Relaxed point defects in Sr6ScAlB6O18 (R-3)

Each is one defect in a periodic cell, named by the atoms that it adds and removes. Nearby atoms may have rearranged, and its site needn't be the most stable one. Unless it was free, the lattice is the bulk crystal's, which may come from another functional.

Sr in place of one O atom (Al4B24O71Sc4Sr25, charge +2), relaxed in r2SCAN:
128
Lattice="-6.0199 -10.4267 0 6.0199 -10.4267 0 0 -6.9512 12.0021" pbc="T T T"
Sr -2.934 -12.866 0.211
Sr 2.378 -11.968 0.208
Sr 0.567 -17.022 0.273
O -0.363 -12.397 0.445
O -1.183 -15.034 0.478
O 1.513 -14.437 0.464
B 1.464 -5.59 0.839
B 0.414 -8.89 0.868
B -1.906 -6.349 0.862
O 0.644 -19.403 1.181
O 4.349 -10.773 1.233
O 1.383 -9.79 1.23
O -4.95 -11.79 1.258
O -3.118 -6.835 1.287
O 1.674 -4.316 1.295
Al -0.008 -13.929 1.483
O 4.333 -13.128 1.66
O -2.905 -10.59 1.671
O -0.613 -8.556 1.738
O 1.688 -6.682 1.681
O -1.073 -5.654 1.734
O -1.337 -18.295 1.916
B -0.341 -19.279 2.13
B 4.555 -11.854 2.087
B -4.114 -11.067 2.101
O -1.543 -13.423 2.518
O 1.179 -12.84 2.505
O 0.332 -15.45 2.587
Sr -2.484 -15.779 2.705
Sr 2.937 -14.968 2.736
Sr -0.606 -10.892 2.702
Sc 0.003 -6.953 2.995
Sr 2.917 -9.623 3.122
Sr -3.522 -8.481 3.175
Sr 0.558 -3.097 3.224
O 4.827 -11.621 3.426
O -4.448 -10.95 3.444
B -1.912 -13.306 3.844
B 1.434 -12.611 3.84
B 0.443 -15.772 3.918
Sr -0.826 -18.114 4.264
O 1.376 -16.701 4.33
O -3.116 -13.785 4.273
O 1.619 -11.333 4.292
O 1.106 -8.285 4.254
O -1.668 -7.226 4.275
O 0.595 -5.371 4.273
Al 0.011 -20.955 4.37
O -2.979 -17.373 4.697
O 4.566 -14.622 4.701
O 1.635 -13.686 4.709
O -1.083 -12.594 4.711
O -1.686 -9.585 4.703
O -0.602 -15.483 4.807
B -1.471 -8.303 5.14
B 1.87 -7.518 5.127
B -0.439 -5.006 5.131
O -1.559 -20.276 5.31
O 1.028 -19.618 5.384
O 0.345 -22.397 5.491
Sr 3.649 -12.445 5.736
Sr -3.094 -11.487 5.728
Sc -0.018 -13.787 6.033
Sr 0.567 -9.979 6.233
Sr 3.177 -16.313 6.255
Sr -3.706 -15.337 6.293
O -1.17 -8.051 6.459
O 1.518 -7.413 6.452
O -0.371 -5.382 6.46
B -1.884 -20.152 6.678
B 1.437 -19.493 6.717
Sr -0.161 -17.135 6.685
B 0.424 -22.764 6.825
O 2.967 -10.255 7.145
O 1.814 -18.267 7.23
O -1.656 -14.157 7.338
O -4.583 -13.145 7.259
O 0.603 -12.272 7.304
O 1.064 -15.245 7.359
O 1.601 -20.599 7.539
O -1.049 -19.432 7.536
Al -0.009 -6.956 7.492
O -0.626 -22.417 7.675
O 3.097 -14.029 7.699
O -1.473 -11.144 7.701
O -1.949 -16.427 7.974
B 1.916 -14.494 8.189
B -0.45 -11.919 8.163
B -1.558 -15.157 8.297
O 4.458 -16.932 8.512
O -4.909 -16.267 8.508
O 0.37 -8.54 8.477
Sr -0.555 -24.727 8.738
Sr 3.62 -19.409 8.692
Sr -3.125 -18.471 8.737
Sc -0.021 -20.837 8.932
Sr 2.395 -11.864 9.219
Sr -2.958 -12.805 9.261
O 1.564 -14.337 9.511
O -0.365 -12.282 9.487
Sr 0.646 -16.833 9.648
O -1.137 -14.916 9.568
B 4.127 -16.791 9.844
B -4.565 -16.037 9.82
B 0.433 -8.937 9.794
O 1.019 -22.15 10.245
O 0.586 -19.269 10.242
O 1.46 -9.724 10.24
O -1.653 -21.138 10.272
O 2.921 -17.249 10.314
O -4.335 -14.757 10.264
Al 0.005 -13.812 10.538
O -0.615 -8.592 10.646
O -1.656 -23.503 10.717
O 3.062 -20.986 10.693
O -1.425 -18.077 10.732
O -4.343 -17.129 10.661
O 4.963 -16.079 10.698
B -1.448 -22.218 11.138
B 1.854 -21.466 11.126
B -0.443 -18.944 11.132
O -1.551 -13.382 11.538
O 1.179 -12.744 11.513
O 0.396 -15.367 11.578
Sr -2.415 -15.911 11.725
Sr -0.589 -10.846 11.724
Sr 2.979 -14.926 11.771
Sc 0.015 -7.038 11.909

Sr in place of one O atom (Al4B24O71Sc4Sr25, charge +4), loosely relaxed in r2SCAN:
128
Lattice="-6.0199 -10.4267 0 6.0199 -10.4267 0 0 -6.9512 12.0021" pbc="T T T"
Sr 0.623 -16.964 0.2
Sr -2.919 -12.888 0.237
Sr 2.339 -11.918 0.23
O -1.197 -15.055 0.483
O 1.531 -14.42 0.491
O -0.371 -12.406 0.462
B 1.439 -5.569 0.835
B 0.379 -8.891 0.895
B -1.908 -6.314 0.868
O 4.487 -10.468 1.179
O 0.343 -19.381 1.341
O -4.982 -11.738 1.313
O 1.335 -9.8 1.269
O -3.118 -6.821 1.283
O 1.637 -4.289 1.286
B -1.001 -19.553 1.392
Al -0.026 -13.95 1.483
O 4.353 -12.826 1.669
O -2.96 -10.528 1.691
O 1.642 -6.647 1.69
O -1.1 -5.591 1.747
O -1.84 -18.569 1.768
O -0.641 -8.532 1.776
B 4.699 -11.6 2.083
B -4.157 -10.995 2.155
O 0.287 -15.534 2.543
O -1.564 -13.444 2.518
O 1.142 -12.872 2.538
Sr 2.916 -14.924 2.731
Sr -0.627 -10.927 2.7
Sr -2.559 -15.767 2.768
Sc 0.016 -6.907 3.022
Sr -3.297 -8.456 3.136
Sr 0.537 -3.1 3.209
Sr 2.716 -9.615 3.267
O 4.97 -11.239 3.366
O -4.501 -10.79 3.489
Sr -0.546 -18.319 3.752
B -1.919 -13.308 3.848
B 0.399 -15.807 3.89
B 1.395 -12.662 3.876
O 1.325 -16.765 4.285
O -3.14 -13.748 4.279
O 1.126 -8.196 4.311
O -1.626 -7.191 4.326
O 0.646 -5.33 4.29
O 1.574 -11.393 4.356
Al 0.095 -21.094 4.683
O -2.721 -17.653 4.707
O 4.594 -14.592 4.683
O 1.632 -13.754 4.715
O -1.074 -12.611 4.706
O -1.633 -9.562 4.732
O -0.64 -15.487 4.753
B -0.417 -4.982 5.136
B -1.417 -8.28 5.179
B 2.02 -7.546 5.166
O -1.474 -20.356 5.37
O 1.008 -19.624 5.398
O 0.404 -22.58 5.54
Sr 3.578 -12.509 5.822
Sr -3.002 -11.505 5.812
Sc -0.031 -13.84 6.045
Sr 3.145 -16.325 6.269
Sr -3.698 -15.294 6.325
Sr 0.561 -9.989 6.281
Sr -0.357 -17.286 6.453
O -1.123 -8.037 6.496
O 1.643 -7.337 6.466
O -0.365 -5.364 6.462
B -1.855 -20.199 6.72
B 1.423 -19.475 6.748
B 0.457 -22.858 6.912
O 2.969 -10.279 7.138
O 1.733 -18.236 7.24
O 0.999 -15.297 7.33
O -1.67 -14.138 7.336
O 0.606 -12.302 7.306
O -4.541 -13.181 7.38
O 1.621 -20.593 7.539
Al 0.035 -6.931 7.487
O -1.037 -19.498 7.601
O -0.611 -22.46 7.697
O 3.047 -14.085 7.694
O -1.434 -11.111 7.718
O -1.887 -16.43 7.957
B 1.844 -14.535 8.161
B -0.431 -11.92 8.17
B -1.538 -15.151 8.28
O -4.874 -16.229 8.503
O 0.438 -8.524 8.459
O 4.511 -16.921 8.56
Sr 3.613 -19.385 8.7
Sr -3.057 -18.476 8.742
Sr -0.593 -24.765 8.764
Sc -0.006 -20.855 8.968
Sr 2.384 -11.877 9.227
Sr -2.926 -12.795 9.299
Sr 0.608 -16.883 9.51
O 1.501 -14.355 9.484
O -0.355 -12.267 9.498
O -1.169 -14.893 9.566
B -4.493 -15.983 9.789
B 0.47 -8.952 9.757
B 4.158 -16.797 9.889
O 1.481 -9.72 10.249
O 1.063 -22.14 10.272
O -1.652 -21.149 10.278
O 0.604 -19.283 10.269
O 2.929 -17.223 10.326
O -4.308 -14.729 10.284
Al -0.015 -13.811 10.529
O -4.22 -17.09 10.623
O -0.58 -8.579 10.617
O -1.659 -23.515 10.709
O 3.083 -20.933 10.733
O -1.414 -18.091 10.737
O 5.008 -16.111 10.773
B -1.461 -22.231 11.141
B -0.434 -18.95 11.146
B 1.881 -21.435 11.152
O -1.541 -13.351 11.55
O 1.182 -12.752 11.505
O 0.338 -15.399 11.586
Sr 2.83 -14.867 11.647
Sr -2.302 -15.887 11.68
Sr -0.588 -10.837 11.715
Sc -5.796 -17.53 11.753

Sr in place of one O atom (Al4B24O71Sc4Sr25, charge -4), relaxed in r2SCAN:
128
Lattice="-6.0199 -10.4267 0 6.0199 -10.4267 0 0 -6.9512 12.0021" pbc="T T T"
Sr 0.664 -16.842 0.226
Sr -2.889 -12.791 0.305
Sr 2.262 -11.845 0.265
O 1.587 -14.385 0.437
O -0.366 -12.344 0.402
O -1.113 -14.994 0.457
B 0.368 -8.903 0.878
B -1.924 -6.421 0.868
B 1.403 -5.549 0.92
O 0.43 -19.204 1.089
O 1.442 -9.628 1.256
O -3.129 -6.913 1.285
O 1.595 -4.26 1.284
Al 0.004 -13.856 1.524
Sr -5.862 -11.263 1.569
O 3.812 -10.996 1.747
O -2.935 -10.63 1.686
O -1.095 -5.733 1.74
O -1.518 -18.008 1.759
O 4.588 -13.258 1.842
O -0.642 -8.576 1.771
O 1.638 -6.586 1.817
B -0.512 -18.861 2.076
O -1.578 -13.442 2.43
O 1.15 -12.754 2.42
O 0.407 -15.456 2.492
B 3.924 -12.169 2.675
B -3.42 -11.539 2.747
Sr -2.328 -15.792 2.828
Sr 2.968 -14.892 2.775
Sr -0.577 -11.026 2.92
Sc -0.037 -7.01 3.046
B -2.677 -12.932 3.213
Sr -3.628 -8.54 3.212
O -0.359 -19.392 3.34
Sr 3.06 -9.372 3.288
Sr 0.55 -3.216 3.437
B 2.065 -12.458 3.537
O -4.49 -10.895 3.548
O 4.971 -11.71 3.684
B 0.471 -15.855 3.819
O 1.446 -16.734 4.224
O -3.175 -13.813 4.236
O 1.822 -11.2 4.22
O 1.064 -8.259 4.314
O -1.696 -7.203 4.354
O 0.587 -5.471 4.377
Al 0.034 -20.938 4.592
O 1.824 -13.63 4.623
O -2.912 -17.489 4.748
O -0.546 -15.497 4.684
O -1.781 -9.537 4.747
O 4.582 -14.69 4.785
O -0.701 -12.173 5.089
B -1.495 -8.293 5.205
B 1.897 -7.551 5.176
B -0.453 -5.096 5.219
O -1.51 -20.351 5.543
O 1.108 -19.713 5.507
O 0.461 -22.424 5.644
Sr -0.548 -17.775 5.701
Sr 3.656 -12.449 5.722
Sr -2.936 -11.62 5.663
Sc 0.095 -13.713 5.794
Sr 0.529 -10.213 6.111
Sr 3.026 -16.269 6.222
Sr -3.588 -15.356 6.256
O -1.106 -8.099 6.512
O 1.556 -7.457 6.503
O -0.402 -5.443 6.541
B 1.47 -19.49 6.812
B 0.495 -22.833 6.941
B -1.896 -20.235 6.863
O 1.683 -18.201 7.224
O -1.645 -14.131 7.247
O 2.926 -10.295 7.296
O 1.091 -15.22 7.353
O -4.555 -13.268 7.362
O 0.722 -12.318 7.446
Al 0.04 -6.969 7.528
O 1.689 -20.555 7.68
O -1.07 -19.513 7.726
O -1.599 -16.501 7.65
O -0.555 -22.471 7.786
O 3.121 -14.026 7.77
O -1.37 -11.135 7.782
B -1.4 -15.201 8.078
B 1.895 -14.486 8.195
B -0.367 -11.957 8.216
O -4.721 -16.259 8.423
O 4.427 -16.961 8.499
Sr 3.692 -19.431 8.691
Sr -3.099 -18.326 8.72
O 0.365 -8.458 8.653
Sr -0.582 -24.814 8.758
Sc 0.017 -20.852 8.975
Sr 0.487 -16.991 9.177
Sr -2.889 -12.893 9.22
Sr 2.393 -11.866 9.278
O -1.121 -14.987 9.423
O 1.548 -14.338 9.54
O -0.368 -12.335 9.552
B 3.783 -16.771 9.7
B -4.662 -15.958 9.839
B 0.483 -8.836 9.979
O 2.706 -17.488 10.079
O 1.137 -22.137 10.245
O 0.577 -19.295 10.223
O -1.646 -21.112 10.279
O -4.116 -14.701 10.271
O 1.442 -9.731 10.365
Al -0.029 -13.91 10.506
O 4.321 -15.838 10.559
O -1.657 -23.459 10.725
O 3.153 -20.924 10.686
O -1.42 -18.074 10.655
O -4.167 -17.163 10.654
O -0.476 -8.414 10.908
B -1.438 -22.18 11.146
B 1.951 -21.415 11.114
B -0.442 -18.924 11.086
Sc -0.049 -27.164 11.258
O -1.568 -13.435 11.535
O 0.264 -15.455 11.551
O 1.126 -12.81 11.597
Sr -2.38 -15.974 11.737
Sr -0.631 -10.889 11.771
Sr 2.762 -14.748 11.873

Sr in place of one O atom (Al4B24O71Sc4Sr25, charge +3, atomic moments summing to 0.5 μB), loosely relaxed in r2SCAN:
128
Lattice="-6.0199 -10.4267 0 6.0199 -10.4267 0 0 -6.9512 12.0021" pbc="T T T"
Sr 0.575 -17.035 0.239
Sr -2.919 -12.889 0.226
Sr 2.356 -11.929 0.223
O -1.192 -15.05 0.481
O 1.519 -14.423 0.481
O -0.366 -12.398 0.451
B 1.452 -5.582 0.835
B 0.414 -8.894 0.884
B -1.906 -6.327 0.865
O 0.503 -19.42 1.255
O -4.952 -11.785 1.271
O 1.381 -9.791 1.263
O -3.117 -6.825 1.282
O 1.655 -4.303 1.286
O 4.568 -10.492 1.356
Al -0.022 -13.941 1.48
O 4.308 -12.884 1.565
B -0.797 -19.596 1.734
O -2.94 -10.551 1.684
O 1.656 -6.663 1.69
O -1.091 -5.607 1.741
O -1.654 -18.489 1.791
O -0.613 -8.546 1.756
B 4.649 -11.714 2.133
B -4.147 -11.03 2.12
O -1.556 -13.435 2.524
O 1.153 -12.855 2.524
O 0.296 -15.499 2.563
Sr -2.545 -15.765 2.736
Sr 2.927 -14.919 2.72
Sr -0.62 -10.912 2.707
Sc 0.007 -6.925 3.009
Sr -3.408 -8.474 3.141
Sr 0.568 -3.105 3.223
Sr 2.809 -9.588 3.253
O 4.878 -11.592 3.469
O -4.512 -10.863 3.452
Sr -0.646 -18.171 3.885
B 0.433 -15.754 3.912
B -1.913 -13.304 3.853
B 1.406 -12.632 3.86
O 1.376 -16.686 4.311
O -3.126 -13.766 4.285
O 1.58 -11.359 4.328
O 1.12 -8.215 4.297
O -1.65 -7.21 4.291
O 0.638 -5.353 4.287
Al 0.023 -21.037 4.548
O -2.806 -17.531 4.732
O 4.59 -14.612 4.674
O 1.632 -13.718 4.709
O -1.08 -12.596 4.715
O -1.668 -9.572 4.712
O -0.616 -15.455 4.779
B -0.423 -4.997 5.129
B -1.448 -8.29 5.152
B 1.964 -7.521 5.164
O -1.524 -20.315 5.348
O 0.997 -19.606 5.378
O 0.397 -22.478 5.54
Sr 3.62 -12.481 5.766
Sr -3.051 -11.486 5.767
Sc -0.024 -13.812 6.047
Sr 3.147 -16.321 6.249
Sr -3.701 -15.311 6.325
Sr 0.555 -9.984 6.258
Sr -0.316 -17.227 6.523
O -1.148 -8.043 6.47
O 1.585 -7.357 6.471
O -0.375 -5.371 6.457
B -1.877 -20.177 6.706
B 1.411 -19.472 6.723
B 0.447 -22.81 6.889
O 2.958 -10.267 7.145
O 1.74 -18.236 7.23
O 1.013 -15.285 7.342
O -1.663 -14.144 7.345
O -4.558 -13.164 7.343
O 0.601 -12.282 7.311
O 1.602 -20.584 7.528
Al 0.007 -6.939 7.486
O -1.05 -19.474 7.581
O -0.621 -22.445 7.699
O 3.06 -14.069 7.681
O -1.458 -11.125 7.718
O -1.917 -16.427 7.97
B 1.869 -14.526 8.166
B -0.443 -11.917 8.174
B -1.541 -15.155 8.291
O 4.476 -16.932 8.529
O -4.897 -16.239 8.505
O 0.404 -8.529 8.462
Sr 3.604 -19.393 8.692
Sr -3.087 -18.475 8.733
Sr -0.581 -24.758 8.752
Sc -0.014 -20.846 8.954
Sr 2.388 -11.88 9.222
Sr -2.938 -12.802 9.298
Sr 0.633 -16.861 9.546
O 1.534 -14.353 9.492
O -0.361 -12.275 9.498
O -1.145 -14.907 9.57
B -4.514 -15.999 9.795
B 0.448 -8.942 9.769
B 4.147 -16.804 9.864
O 1.466 -9.722 10.238
O 1.039 -22.145 10.265
O -1.653 -21.147 10.276
O 0.604 -19.275 10.258
O 2.93 -17.245 10.326
O -4.312 -14.738 10.276
Al 0.006 -13.818 10.534
O -4.246 -17.104 10.626
O -0.595 -8.573 10.627
O -1.651 -23.514 10.709
O 3.071 -20.96 10.714
O -1.415 -18.086 10.727
O 4.996 -16.108 10.726
B -1.452 -22.23 11.139
B 1.866 -21.45 11.143
B -0.433 -18.945 11.135
O -1.533 -13.373 11.548
O 1.189 -12.755 11.507
O 0.375 -15.401 11.579
Sr -2.33 -15.892 11.694
Sr 2.915 -14.907 11.72
Sr -0.587 -10.83 11.714
Sc -5.843 -17.479 11.8

Sr in place of one O atom (Al4B24O71Sc4Sr25, charge -1, atomic moments summing to 0.7 μB), relaxed in r2SCAN:
128
Lattice="-6.0199 -10.4267 0 6.0199 -10.4267 0 0 -6.9512 12.0021" pbc="T T T"
Sc 5.973 -10.438 0.078
Sr -2.965 -12.844 0.198
Sr 2.267 -11.999 0.233
Sr 0.522 -17.045 0.298
O -0.383 -12.43 0.45
O -1.272 -15.037 0.482
O 1.461 -14.486 0.507
B 0.392 -8.868 0.836
B 1.432 -5.582 0.821
B -1.941 -6.301 0.893
O 0.966 -19.349 1.154
O 4.128 -10.928 1.248
O 1.366 -9.755 1.193
O -4.952 -11.802 1.305
O -3.151 -6.77 1.318
O 1.597 -4.296 1.28
O -1.279 -18.504 1.605
Al -0.052 -13.989 1.557
O -2.877 -10.653 1.674
O -0.629 -8.518 1.711
O 1.684 -6.66 1.67
O 4.331 -13.222 1.805
O -1.098 -5.628 1.767
B -0.173 -19.432 2.024
B -4.093 -11.08 2.127
B 4.444 -11.909 2.157
O -1.592 -13.392 2.504
O 1.158 -12.852 2.527
O 0.127 -15.538 2.651
Sr -0.606 -10.868 2.665
Sr -2.641 -15.626 2.758
Sr 2.784 -14.937 2.913
Sc -0.023 -6.931 2.993
Sr 3.004 -9.488 3.066
Sr -3.564 -8.433 3.219
Sr 0.493 -3.039 3.263
O 4.79 -11.578 3.472
O -4.411 -10.95 3.47
Sr -0.783 -17.729 3.735
B -1.913 -13.245 3.843
B 1.502 -12.372 3.796
O 1.476 -11.026 4.034
B 0.444 -15.542 4.163
O 1.025 -8.25 4.248
Al 0.036 -20.825 4.331
O -3.142 -13.691 4.273
O -1.656 -7.215 4.297
O 0.644 -5.346 4.276
O 1.304 -16.784 4.418
O -2.977 -17.488 4.605
O 4.613 -14.621 4.749
O -1.055 -12.571 4.678
O -1.67 -9.581 4.688
O 1.931 -13.199 4.782
O -0.877 -15.606 4.924
B -1.44 -8.311 5.137
B 1.865 -7.551 5.095
B -0.392 -5.014 5.155
O -1.463 -20.104 5.307
O 0.357 -22.34 5.515
O 1.164 -19.681 5.455
Sr -3.059 -11.487 5.73
Sc 0.141 -13.962 5.806
Sr 3.827 -12.404 5.795
Sr -3.537 -15.374 6.249
Sr 0.571 -10.056 6.182
Sr 3.15 -16.345 6.251
O 1.569 -7.431 6.438
Sr -0.188 -17.391 6.479
O -1.129 -8.082 6.459
O -0.336 -5.423 6.467
B -1.843 -20.107 6.656
B 0.479 -22.77 6.827
B 1.52 -19.545 6.787
O 2.999 -10.247 7.06
O -4.541 -13.187 7.211
O 1.848 -18.312 7.316
O 0.641 -12.283 7.316
O 1.079 -15.355 7.361
O -1.681 -14.147 7.382
Al 0.03 -6.981 7.483
O 1.659 -20.647 7.628
O -1.032 -19.499 7.62
O -0.551 -22.463 7.724
O 3.095 -14.08 7.706
O -1.456 -11.158 7.685
O -1.796 -16.482 7.931
B -0.433 -11.967 8.124
B 1.893 -14.547 8.167
B -1.518 -15.173 8.269
O 4.49 -16.959 8.512
O -4.856 -16.292 8.49
O 0.394 -8.538 8.499
Sr -0.54 -24.777 8.736
Sr 3.682 -19.435 8.73
Sr -3.104 -18.448 8.738
Sc -0.007 -20.861 8.965
Sr -2.948 -12.844 9.247
Sr 2.34 -11.889 9.201
Sr 0.587 -16.85 9.546
O 1.522 -14.343 9.484
O -0.399 -12.307 9.476
O -1.189 -14.942 9.587
B 4.127 -16.809 9.84
B -4.558 -16.075 9.825
B 0.443 -8.916 9.833
O 0.554 -19.272 10.25
O 1.472 -9.727 10.249
O 1.02 -22.192 10.278
O -1.675 -21.154 10.26
O 2.907 -17.262 10.282
O -4.372 -14.778 10.259
Al -0.038 -13.825 10.524
O -4.333 -17.161 10.649
O -1.684 -23.512 10.699
O 4.943 -16.075 10.688
O -0.607 -8.597 10.677
O 3.035 -21 10.756
O -1.454 -18.083 10.759
B -1.495 -22.23 11.138
B -0.47 -18.952 11.148
B 1.835 -21.514 11.178
O 0.367 -15.361 11.544
O 1.151 -12.746 11.5
O -1.576 -13.359 11.565
Sr 2.964 -14.951 11.74
Sr -2.521 -15.887 11.795
Sr -0.623 -10.828 11.771

Sr in place of one O atom (Al4B24O71Sc4Sr25, charge -3, atomic moments summing to 0.5 μB), loosely relaxed in r2SCAN:
128
Lattice="-6.0199 -10.4267 0 6.0199 -10.4267 0 0 -6.9512 12.0021" pbc="T T T"
Sr 0.67 -16.847 0.222
Sr 2.289 -11.847 0.255
O 1.596 -14.385 0.437
Sr -2.849 -12.834 0.35
O -0.347 -12.337 0.42
O -1.109 -14.998 0.456
B -1.914 -6.406 0.844
B 0.374 -8.874 0.852
B 1.4 -5.518 0.904
O 0.456 -19.209 1.114
O 1.43 -9.62 1.25
O -3.109 -6.922 1.256
O 1.587 -4.23 1.288
Al 0.026 -13.871 1.533
Sr -5.874 -11.264 1.567
O -0.648 -8.554 1.738
O -1.094 -5.719 1.724
O -1.517 -18.044 1.779
O 3.805 -10.994 1.781
O -2.872 -10.682 1.783
O 1.629 -6.563 1.793
O 4.579 -13.25 1.867
B -0.5 -18.881 2.094
O -1.536 -13.495 2.446
O 1.181 -12.753 2.412
O 0.447 -15.489 2.479
B 3.93 -12.158 2.705
Sr -2.335 -15.799 2.835
Sr 2.98 -14.886 2.771
Sr -0.459 -10.935 2.83
B -3.321 -11.532 2.854
Sc -0.04 -6.99 3.03
Sr -3.621 -8.535 3.202
Sr 3.056 -9.374 3.306
O -0.34 -19.423 3.356
Sr 0.617 -3.211 3.48
B -2.255 -12.95 3.607
B 2.027 -12.451 3.568
O -4.444 -10.947 3.576
O 5 -11.711 3.693
B 0.502 -15.899 3.797
O 1.475 -16.768 4.214
O -3.135 -13.903 4.301
O 1.699 -11.195 4.257
O 1.064 -8.246 4.301
O -1.702 -7.249 4.334
O 0.576 -5.475 4.373
Al 0.029 -20.934 4.605
O 1.762 -13.616 4.625
O -0.514 -15.538 4.669
O -1.145 -12.546 4.656
O -2.913 -17.485 4.758
O 4.576 -14.689 4.78
O -1.698 -9.592 4.753
B -1.477 -8.322 5.195
B 1.893 -7.538 5.171
B -0.46 -5.093 5.218
O -1.522 -20.352 5.546
O 1.133 -19.726 5.511
O 0.451 -22.409 5.671
Sr -0.558 -17.786 5.71
Sc 0.03 -13.767 5.723
Sr 3.639 -12.461 5.719
Sr -3.039 -11.539 5.779
Sr 3.03 -16.287 6.219
Sr 0.595 -10.054 6.187
Sr -3.608 -15.362 6.281
O -1.122 -8.095 6.509
O 1.542 -7.472 6.503
O -0.405 -5.44 6.539
B 1.46 -19.477 6.827
B -1.904 -20.232 6.868
B 0.465 -22.825 6.968
O 1.659 -18.188 7.229
O -1.641 -14.127 7.229
O 1.059 -15.194 7.296
O 0.636 -12.304 7.268
O 2.91 -10.281 7.297
O -4.574 -13.247 7.391
Al 0.027 -6.959 7.539
O 1.679 -20.54 7.698
O -1.079 -19.511 7.729
O -1.606 -16.492 7.655
O 3.103 -14.022 7.729
O -1.411 -11.137 7.7
O -0.59 -22.463 7.8
B -1.4 -15.191 8.072
B 1.874 -14.475 8.146
B -0.401 -11.961 8.12
O -4.742 -16.27 8.445
O 4.422 -16.958 8.502
O 0.355 -8.471 8.649
Sr 3.689 -19.424 8.705
Sr -0.601 -24.81 8.762
Sr -3.096 -18.32 8.754
Sc 0.001 -20.846 8.996
Sr 0.483 -16.978 9.187
Sr -2.894 -12.889 9.232
Sr 2.38 -11.853 9.248
O -1.126 -14.966 9.415
O 1.535 -14.323 9.493
O -0.338 -12.315 9.461
B 3.78 -16.771 9.705
B -4.668 -15.954 9.858
B 0.484 -8.834 9.985
O 2.703 -17.49 10.078
O 1.13 -22.131 10.246
O 0.57 -19.286 10.229
O -1.666 -21.107 10.29
O -4.108 -14.698 10.269
O 1.453 -9.714 10.37
Al -0.019 -13.879 10.474
O 4.318 -15.843 10.568
O -1.67 -23.459 10.719
O 3.154 -20.925 10.681
O -1.419 -18.061 10.686
O -4.171 -17.151 10.679
O -0.476 -8.407 10.911
B -1.446 -22.182 11.147
B 1.951 -21.414 11.112
B -0.436 -18.91 11.106
Sc -0.054 -27.162 11.285
O 0.286 -15.419 11.53
O -1.555 -13.396 11.506
O 1.131 -12.769 11.572
Sr -2.37 -15.943 11.708
Sr -0.633 -10.868 11.774
Sr 2.772 -14.725 11.87

Sr in place of one Sc atom (Al4B24O72Sc3Sr25, charge -1), relaxed in r2SCAN:
128
Lattice="-6.0199 -10.4267 0 6.0199 -10.4267 0 0 -6.9512 12.0021" pbc="T T T"
Sr 0.56 -16.937 0.249
Sr -2.91 -12.872 0.243
Sr 2.35 -11.901 0.242
O -1.169 -14.991 0.479
O 1.527 -14.373 0.48
O -0.356 -12.35 0.479
B 0.425 -8.894 0.842
B -1.891 -6.348 0.842
B 1.472 -5.617 0.842
O 1.414 -9.727 1.269
O -3.108 -6.787 1.269
O 1.698 -4.344 1.271
O 0.686 -19.04 1.461
Al 0.001 -13.906 1.508
O -4.792 -11.929 1.46
O 4.107 -10.741 1.459
O -1.488 -18.088 1.747
O 4.368 -13.099 1.749
O -2.879 -10.525 1.748
O -0.605 -8.524 1.704
O 1.668 -6.695 1.704
O -1.056 -5.639 1.704
B -0.426 -18.817 2.23
B 4.472 -11.814 2.23
B -4.044 -11.077 2.231
O 0.367 -15.466 2.529
O -1.535 -13.441 2.527
O 1.17 -12.806 2.528
Sr -2.372 -15.915 2.734
Sr 2.927 -14.958 2.735
Sr -0.554 -10.841 2.732
Sc 0.001 -6.952 2.984
Sr 3.079 -9.382 3.257
Sr -3.643 -8.397 3.257
Sr 0.569 -3.074 3.26
O -0.435 -19.285 3.535
O 4.881 -11.591 3.536
O -4.441 -10.834 3.537
B 0.442 -15.847 3.854
B -1.9 -13.313 3.853
B 1.464 -12.553 3.854
O 1.45 -16.661 4.288
O -3.111 -13.777 4.287
O 1.667 -11.272 4.288
O 1.074 -8.251 4.279
O -1.661 -7.232 4.277
O 0.59 -5.375 4.279
Al 0.001 -20.853 4.515
O -2.907 -17.476 4.701
O -0.594 -15.49 4.715
O 4.549 -14.638 4.701
O 1.674 -13.627 4.715
O -1.074 -12.593 4.713
O -1.639 -9.598 4.699
B -1.445 -8.314 5.129
B 1.904 -7.523 5.13
B -0.456 -5.021 5.131
O 0.393 -22.408 5.547
O -1.542 -20.42 5.546
O 1.151 -19.736 5.545
Sr -0.582 -17.806 5.743
Sr 3.668 -12.462 5.749
Sr -3.082 -11.449 5.751
Sc 0.002 -13.903 5.999
Sr 3.082 -16.357 6.25
Sr -3.667 -15.346 6.251
Sr 0.585 -10.005 6.255
O -1.151 -8.072 6.452
O 1.545 -7.389 6.452
O -0.392 -5.399 6.453
B 0.457 -22.786 6.868
B -1.901 -20.285 6.868
B 1.446 -19.492 6.868
O 1.639 -18.209 7.299
O 1.075 -15.214 7.284
O -1.671 -14.181 7.283
O -4.549 -13.169 7.299
O 0.597 -12.316 7.284
O 2.91 -10.332 7.298
Al 0.001 -6.955 7.482
O -0.589 -22.433 7.721
O 1.662 -20.574 7.721
O -1.072 -19.557 7.72
O -1.664 -16.537 7.71
O 3.113 -14.03 7.71
O -1.447 -11.145 7.71
B -1.461 -15.256 8.144
B 1.902 -14.495 8.144
B -0.439 -11.96 8.144
O 4.443 -16.974 8.46
O -4.88 -16.216 8.461
O 0.437 -8.523 8.463
Sr -0.569 -24.733 8.739
Sr 3.644 -19.408 8.739
Sr -3.076 -18.427 8.741
Sc 0 -20.855 9.015
Sr 0.559 -16.966 9.266
Sr -2.924 -12.85 9.265
Sr 2.374 -11.892 9.264
O -1.168 -15.003 9.47
O 1.537 -14.366 9.469
O -0.364 -12.34 9.47
B 4.046 -16.73 9.767
B -4.47 -15.991 9.766
B 0.429 -8.99 9.769
O 2.882 -17.283 10.249
O -4.366 -14.707 10.249
O 1.058 -22.168 10.294
O -1.667 -21.113 10.293
O 0.607 -19.283 10.293
O 1.49 -9.721 10.252
O -4.106 -17.064 10.538
O 4.794 -15.878 10.536
Al 0 -13.903 10.489
O -0.683 -8.768 10.538
O -1.698 -23.463 10.725
O 3.11 -21.02 10.728
O -1.412 -18.08 10.727
B -1.47 -22.191 11.155
B 1.894 -21.459 11.156
B -0.424 -18.914 11.155
O 0.359 -15.459 11.518
O -1.525 -13.434 11.518
O 1.17 -12.816 11.517
Sr -0.562 -10.868 11.746
Sr -2.349 -15.907 11.751
Sr 2.913 -14.936 11.751
Sr -0.002 -6.953 11.998
